Relaxed structures from a DFT study of these cases:
- the reaction Hf(CH3)2* + F* + CH4(g) → Hf(CH3)3* + HF(g) at a top Hf atom (originally bonded to 6 F) on amorphous HfF4
- the reaction Hf(CH3)3* + F* → Hf vacancy + HfF(CH3)3(g) at a top Hf atom (originally bonded to 6 F) on amorphous HfF4
- the reaction Hf* + 4 F* → Hf vacancy + HfF4(g) at a top Hf atom (originally bonded to 6 F) on amorphous HfF4
- the reaction Hf* + 4 F* + 3 CH4(g) → Hf vacancy + HfF(CH3)3(g) + 3 HF(g) at a top Hf atom (originally bonded to 6 F) on amorphous HfF4
- the reaction Hf(CH3)2* + F* + Al(CH3)3(g) → Hf(CH3)3* + AlF(CH3)2(g) at a top Hf atom (originally bonded to 6 F) on amorphous HfF4
- the reaction Hf* + 4 F* + 3 Al(CH3)3(g) → Hf vacancy + HfF(CH3)3(g) + 3 AlF(CH3)2(g) at a top Hf atom (originally bonded to 6 F) on amorphous HfF4
- a top Hf atom (originally bonded to 6 F) carrying 2 CH3 (the surface has 2 F fewer) on amorphous HfF4
- a top Hf atom (originally bonded to 6 F) carrying 3 CH3 (the surface has 3 F fewer) on amorphous HfF4

They can include metastable forms and reference structures, such as a clean host or a free molecule. Learned potentials proposed many of the starting structures, and made any amorphous part.

A slab (C3F81H9Hf21), relaxed in r2SCAN+rVV10 with the first 41 atoms held:
114
Lattice="11.8 0 0 0 11.8 0 0 0 30" pbc="T T F"
F 5.717 9.584 6
F 1.492 7.548 6.907
F 9.397 2.659 7.144
F 1.214 11.111 7.293
F 5.964 4.958 7.647
F 2.848 3.16 7.697
F 9.274 11.02 7.718
F 5.382 11.571 7.737
F 3.58 6.214 7.822
F 3.494 8.928 7.803
Hf 5.394 9.531 7.841
F 5.854 7.575 8.051
F 11.416 1.073 8.326
F 5.754 2.096 8.572
F 0.294 3.442 8.555
F 7.288 9.639 8.612
F 8.407 6.707 8.658
Hf 2.073 7.484 8.687
Hf 10.201 2.698 8.822
F 10.072 4.825 8.817
F 11.653 7.276 8.796
F 3.118 0.094 8.944
F 1.584 5.478 9.087
Hf 5.205 5.897 9.073
Hf 1.021 11.507 9.11
F 1.482 9.423 9.271
Hf 2.189 3.504 9.42
Hf 8.826 10.73 9.517
Hf 5.036 0.693 9.615
F 9.318 0.978 9.594
F 9.474 8.8 9.646
Hf 9.971 6.732 9.745
F 4.931 10.3 9.732
F 11.016 10.793 9.744
F 8.427 3.249 9.844
F 3.878 7.447 9.807
F 1.375 1.622 9.867
F 7.02 11.754 9.894
F 3.743 4.77 10.005
F 3.712 2.307 10.123
F 6.196 4.356 10.172
F 6.259 6.877 10.544
F 1.455 7.436 10.715
F 10.857 2.656 10.884
F 10.893 5.227 11.004
F 5.985 1.896 11.104
F 1.741 11.221 11.193
F 1.247 3.834 11.313
F 8.656 6.469 11.277
F 4.156 0.27 11.51
Hf 7.288 3.378 11.537
F 10.931 7.581 11.505
F 7.597 8.871 11.536
F 9.055 11.106 11.553
F 8.278 1.592 12.054
F 9.085 4.008 12.193
F 6.772 5.154 12.411
Hf 7.138 7.232 12.45
Hf 11.207 3.871 12.539
F 2.693 6.437 12.499
F 0.251 9.505 12.509
Hf 0.921 7.588 12.621
F 2.591 9.074 12.561
F 5.13 7.045 12.798
F 4.863 10.143 12.774
Hf 2.99 11.065 12.794
F 11.12 11.657 12.93
F 0.328 5.717 13.07
F 2.491 1.259 13.265
F 4.054 4.48 13.342
Hf 9.183 0.325 13.358
F 10.414 2.11 13.351
F 6.579 2.923 13.358
F 7.275 11.172 13.647
F 1.064 3.322 13.747
F 9.449 9.971 13.743
F 8.332 6.525 13.876
F 6.811 8.617 13.976
F 4.642 1.784 14.17
F 10.283 4.538 14.211
F 11.351 8.06 14.211
F 1.451 10.876 14.187
Hf 3.777 6.5 14.258
Hf 3.023 3.01 14.45
Hf 11.354 10.114 14.429
F 1.96 7.501 14.507
Hf 5.739 10.197 14.725
F 3.863 11.082 14.704
F 8.197 1.48 14.755
F 4.337 8.476 14.77
F 2.649 5.008 15.172
F 10.224 11.732 15.151
F 7.616 4.006 15.344
F 5.298 6.051 15.309
Hf 6.4 2.384 15.402
H 9.068 8.382 15.54
F 6.042 0.295 15.559
F 4.704 3.483 15.75
Hf 9.182 5.584 15.881
H 0.114 6 15.896
F 2.343 2.24 16.012
F 0.003 9.806 16.228
C 8.891 7.699 16.375
F 6.104 9.603 16.46
C 11.246 5.478 16.591
H 11.588 4.438 16.653
H 7.849 7.842 16.688
F 6.71 2.245 17.243
H 9.525 7.992 17.216
H 11.365 5.93 17.579
C 8.437 4.943 17.822
H 7.346 5.038 17.888
H 8.679 3.897 18.038
H 8.877 5.556 18.615

A slab (C3F81H9Hf21), relaxed in r2SCAN+rVV10 with the first 41 atoms held:
114
Lattice="11.8 0 0 0 11.8 0 0 0 30" pbc="T T F"
F 5.717 9.584 6
F 1.492 7.548 6.907
F 9.397 2.659 7.144
F 1.214 11.111 7.293
F 5.964 4.958 7.647
F 2.848 3.16 7.697
F 9.274 11.02 7.718
F 5.382 11.571 7.737
F 3.58 6.214 7.822
F 3.494 8.928 7.803
Hf 5.394 9.531 7.841
F 5.854 7.575 8.051
F 11.416 1.073 8.326
F 5.754 2.096 8.572
F 0.294 3.442 8.555
F 7.288 9.639 8.612
F 8.407 6.707 8.658
Hf 2.073 7.484 8.687
Hf 10.201 2.698 8.822
F 10.072 4.825 8.817
F 11.653 7.276 8.796
F 3.118 0.094 8.944
F 1.584 5.478 9.087
Hf 5.205 5.897 9.073
Hf 1.021 11.507 9.11
F 1.482 9.423 9.271
Hf 2.189 3.504 9.42
Hf 8.826 10.73 9.517
Hf 5.036 0.693 9.615
F 9.318 0.978 9.594
F 9.474 8.8 9.646
Hf 9.971 6.732 9.745
F 4.931 10.3 9.732
F 11.016 10.793 9.744
F 8.427 3.249 9.844
F 3.878 7.447 9.807
F 1.375 1.622 9.867
F 7.02 11.754 9.894
F 3.743 4.77 10.005
F 3.712 2.307 10.123
F 6.196 4.356 10.172
F 6.28 6.85 10.528
F 1.662 7.322 10.828
F 10.869 2.764 10.884
F 10.915 5.311 10.983
F 6.016 1.899 11.132
F 1.691 11.212 11.144
F 1.297 3.904 11.309
F 8.666 6.602 11.294
F 11.044 7.68 11.356
F 4.088 0.281 11.476
Hf 7.326 3.388 11.537
F 7.443 8.908 11.494
F 9.027 11.059 11.592
F 8.406 1.645 12.022
F 11.291 0.307 12.186
F 9.123 4.049 12.197
F 6.88 5.172 12.394
Hf 11.3 4.022 12.523
Hf 7.022 7.297 12.476
F 2.343 9.231 12.461
F 4.977 7.173 12.622
Hf 0.878 7.803 12.584
F 11.441 9.416 12.844
Hf 2.858 11.195 12.811
F 4.64 10.18 12.852
F 0.442 5.902 12.951
Hf 9.657 0.497 13.142
F 2.316 1.361 13.144
F 4.246 4.466 13.317
F 6.67 2.861 13.42
F 10.575 2.352 13.456
F 2.576 6.884 13.452
F 1.17 3.493 13.74
F 8.614 7.022 13.752
F 4.564 1.487 13.897
F 6.692 8.861 13.88
F 9.391 10.46 14.033
F 1.205 10.918 14.032
F 6.599 11.598 14
F 10.434 4.885 14.085
Hf 3.106 2.942 14.362
F 6.245 6.353 14.443
Hf 4.243 6.299 14.488
F 8.398 1.313 14.648
F 0.835 8.342 14.6
H 7.917 4.207 14.675
F 10.903 0.214 14.837
F 4.244 8.397 14.814
F 3.503 10.942 14.785
Hf 11.31 9.981 14.901
Hf 5.417 10.115 14.869
Hf 6.405 1.687 15.133
F 2.859 4.811 15.189
F 10.158 8.398 15.293
F 4.955 3.143 15.502
C 8.154 4.389 15.725
Hf 9.301 6.293 15.657
F 2.485 2.077 15.89
H 0.289 6.037 15.95
F 5.4 0.118 16.003
H 8.781 3.578 16.104
H 7.244 4.477 16.321
F 4.447 6.361 16.357
F 6.174 9.456 16.456
C 11.228 5.938 16.618
F 0.066 10.151 16.681
F 7.005 1.881 16.894
H 11.248 4.914 17.013
H 7.124 7.15 17.175
C 8.206 7.107 17.34
H 11.378 6.62 17.462
H 8.535 8.101 17.66
H 8.367 6.425 18.186

A slab (C3F81H9Hf21), relaxed in r2SCAN+rVV10 with the first 41 atoms held:
114
Lattice="11.8 0 0 0 11.8 0 0 0 30" pbc="T T F"
F 5.717 9.584 6
F 1.492 7.548 6.907
F 9.397 2.659 7.144
F 1.214 11.111 7.293
F 5.964 4.958 7.647
F 2.848 3.16 7.697
F 9.274 11.02 7.718
F 5.382 11.571 7.737
F 3.58 6.214 7.822
F 3.494 8.928 7.803
Hf 5.394 9.531 7.841
F 5.854 7.575 8.051
F 11.416 1.073 8.326
F 5.754 2.096 8.572
F 0.294 3.442 8.555
F 7.288 9.639 8.612
F 8.407 6.707 8.658
Hf 2.073 7.484 8.687
Hf 10.201 2.698 8.822
F 10.072 4.825 8.817
F 11.653 7.276 8.796
F 3.118 0.094 8.944
F 1.584 5.478 9.087
Hf 5.205 5.897 9.073
Hf 1.021 11.507 9.11
F 1.482 9.423 9.271
Hf 2.189 3.504 9.42
Hf 8.826 10.73 9.517
Hf 5.036 0.693 9.615
F 9.318 0.978 9.594
F 9.474 8.8 9.646
Hf 9.971 6.732 9.745
F 4.931 10.3 9.732
F 11.016 10.793 9.744
F 8.427 3.249 9.844
F 3.878 7.447 9.807
F 1.375 1.622 9.867
F 7.02 11.754 9.894
F 3.743 4.77 10.005
F 3.712 2.307 10.123
F 6.196 4.356 10.172
F 6.24 6.866 10.55
F 1.612 7.313 10.826
F 10.855 2.785 10.889
F 10.912 5.326 10.991
F 1.729 11.212 11.12
F 6.033 1.936 11.169
F 1.265 3.868 11.309
F 8.683 6.601 11.316
F 11.03 7.75 11.288
F 7.465 8.933 11.433
F 4.16 0.231 11.471
Hf 7.343 3.413 11.556
F 9.029 11.066 11.581
F 8.427 1.668 12.046
F 11.292 0.437 12.099
F 9.149 4.095 12.235
F 6.864 5.184 12.421
Hf 7.052 7.326 12.426
F 2.369 9.189 12.421
Hf 11.308 3.997 12.507
Hf 0.811 7.801 12.596
F 11.688 9.639 12.717
F 4.669 10.073 12.849
Hf 2.89 11.126 12.791
F 0.465 5.81 12.924
F 5.122 7.008 12.908
F 2.356 1.35 12.998
Hf 9.694 0.458 13.124
F 4.018 4.395 13.298
F 2.553 6.856 13.358
F 10.524 2.38 13.497
F 6.775 2.943 13.51
F 1.099 3.417 13.743
F 4.603 1.432 13.79
F 10.78 7.714 13.787
F 8.356 6.851 13.868
F 6.76 8.823 13.859
F 9.47 10.331 13.918
F 6.573 11.538 13.913
F 1.32 11.025 14.039
F 10.412 4.946 14.21
Hf 3.067 2.821 14.313
F 8.391 1.187 14.626
F 1.079 8.48 14.604
Hf 4.004 6.228 14.665
F 10.919 0.119 14.776
Hf 11.367 9.872 14.841
F 3.626 10.974 14.778
F 4.34 8.372 14.856
Hf 5.469 10.054 14.858
Hf 6.374 1.623 15.03
F 5.801 5.748 15.069
F 2.788 4.612 15.3
Hf 10.013 6.557 15.442
F 4.858 2.984 15.484
F 2.41 1.871 15.789
H 8.77 8.46 15.981
F 5.575 0.067 16.059
H 0.915 6.368 16.243
C 9.807 8.749 16.249
H 8.173 4.756 16.39
F 3.441 6.705 16.405
F 6.377 9.417 16.396
F 0.341 10.265 16.509
F 7.125 2.317 16.603
C 11.752 6.015 16.626
H 9.636 9.777 16.598
H 0.023 4.921 16.689
C 8.426 5.781 16.694
H 7.485 6.332 16.74
H 10.063 8.251 17.199
H 8.826 5.71 17.716
H 11.685 6.383 17.656

A slab (C3F81H9Hf21), relaxed in r2SCAN+rVV10 with the first 41 atoms held:
114
Lattice="11.8 0 0 0 11.8 0 0 0 30" pbc="T T F"
F 5.717 9.584 6
F 1.492 7.548 6.907
F 9.397 2.659 7.144
F 1.214 11.111 7.293
F 5.964 4.958 7.647
F 2.848 3.16 7.697
F 9.274 11.02 7.718
F 5.382 11.571 7.737
F 3.58 6.214 7.822
F 3.494 8.928 7.803
Hf 5.394 9.531 7.841
F 5.854 7.575 8.051
F 11.416 1.073 8.326
F 5.754 2.096 8.572
F 0.294 3.442 8.555
F 7.288 9.639 8.612
F 8.407 6.707 8.658
Hf 2.073 7.484 8.687
Hf 10.201 2.698 8.822
F 10.072 4.825 8.817
F 11.653 7.276 8.796
F 3.118 0.094 8.944
F 1.584 5.478 9.087
Hf 5.205 5.897 9.073
Hf 1.021 11.507 9.11
F 1.482 9.423 9.271
Hf 2.189 3.504 9.42
Hf 8.826 10.73 9.517
Hf 5.036 0.693 9.615
F 9.318 0.978 9.594
F 9.474 8.8 9.646
Hf 9.971 6.732 9.745
F 4.931 10.3 9.732
F 11.016 10.793 9.744
F 8.427 3.249 9.844
F 3.878 7.447 9.807
F 1.375 1.622 9.867
F 7.02 11.754 9.894
F 3.743 4.77 10.005
F 3.712 2.307 10.123
F 6.196 4.356 10.172
F 6.247 6.868 10.542
F 1.616 7.31 10.828
F 10.854 2.784 10.89
F 10.908 5.324 10.991
F 1.727 11.211 11.12
F 6.032 1.935 11.168
F 1.264 3.869 11.308
F 8.682 6.604 11.315
F 11.033 7.745 11.293
F 7.462 8.936 11.439
F 4.157 0.232 11.471
Hf 7.342 3.412 11.555
F 9.029 11.067 11.579
F 8.426 1.667 12.047
F 11.292 0.438 12.101
F 9.147 4.095 12.236
F 6.863 5.186 12.415
Hf 7.048 7.325 12.424
F 2.376 9.186 12.42
Hf 11.304 3.997 12.508
Hf 0.818 7.799 12.598
F 11.697 9.638 12.71
Hf 2.887 11.126 12.79
F 0.459 5.81 12.924
F 5.106 7.027 12.873
F 4.668 10.077 12.851
F 2.357 1.353 12.998
Hf 9.693 0.457 13.124
F 4.038 4.39 13.291
F 2.552 6.846 13.376
F 10.522 2.38 13.5
F 6.774 2.942 13.51
F 1.096 3.417 13.742
F 4.602 1.434 13.793
F 10.791 7.731 13.797
F 8.368 6.859 13.859
F 6.75 8.813 13.868
F 9.47 10.325 13.908
F 6.569 11.532 13.917
F 1.316 11.028 14.037
F 10.403 4.95 14.21
Hf 3.067 2.827 14.31
F 8.386 1.183 14.626
Hf 4.038 6.223 14.65
F 1.091 8.487 14.604
F 10.914 0.111 14.778
F 4.322 8.371 14.848
Hf 11.365 9.863 14.835
F 3.62 10.976 14.78
Hf 5.46 10.052 14.86
Hf 6.372 1.623 15.03
F 5.86 5.767 14.979
F 2.788 4.627 15.278
Hf 9.991 6.563 15.44
F 4.86 2.994 15.479
F 2.415 1.883 15.791
H 8.751 8.477 15.975
F 5.571 0.068 16.06
H 0.906 6.216 16.087
C 9.791 8.756 16.244
H 8.15 4.774 16.424
F 3.591 6.645 16.436
F 6.359 9.41 16.401
F 0.339 10.253 16.505
F 7.122 2.323 16.601
C 11.754 6.02 16.591
H 9.633 9.788 16.587
C 8.418 5.797 16.718
H 11.725 4.939 16.78
H 7.484 6.359 16.772
H 10.037 8.26 17.198
H 0.02 6.511 17.568
H 8.831 5.732 17.735
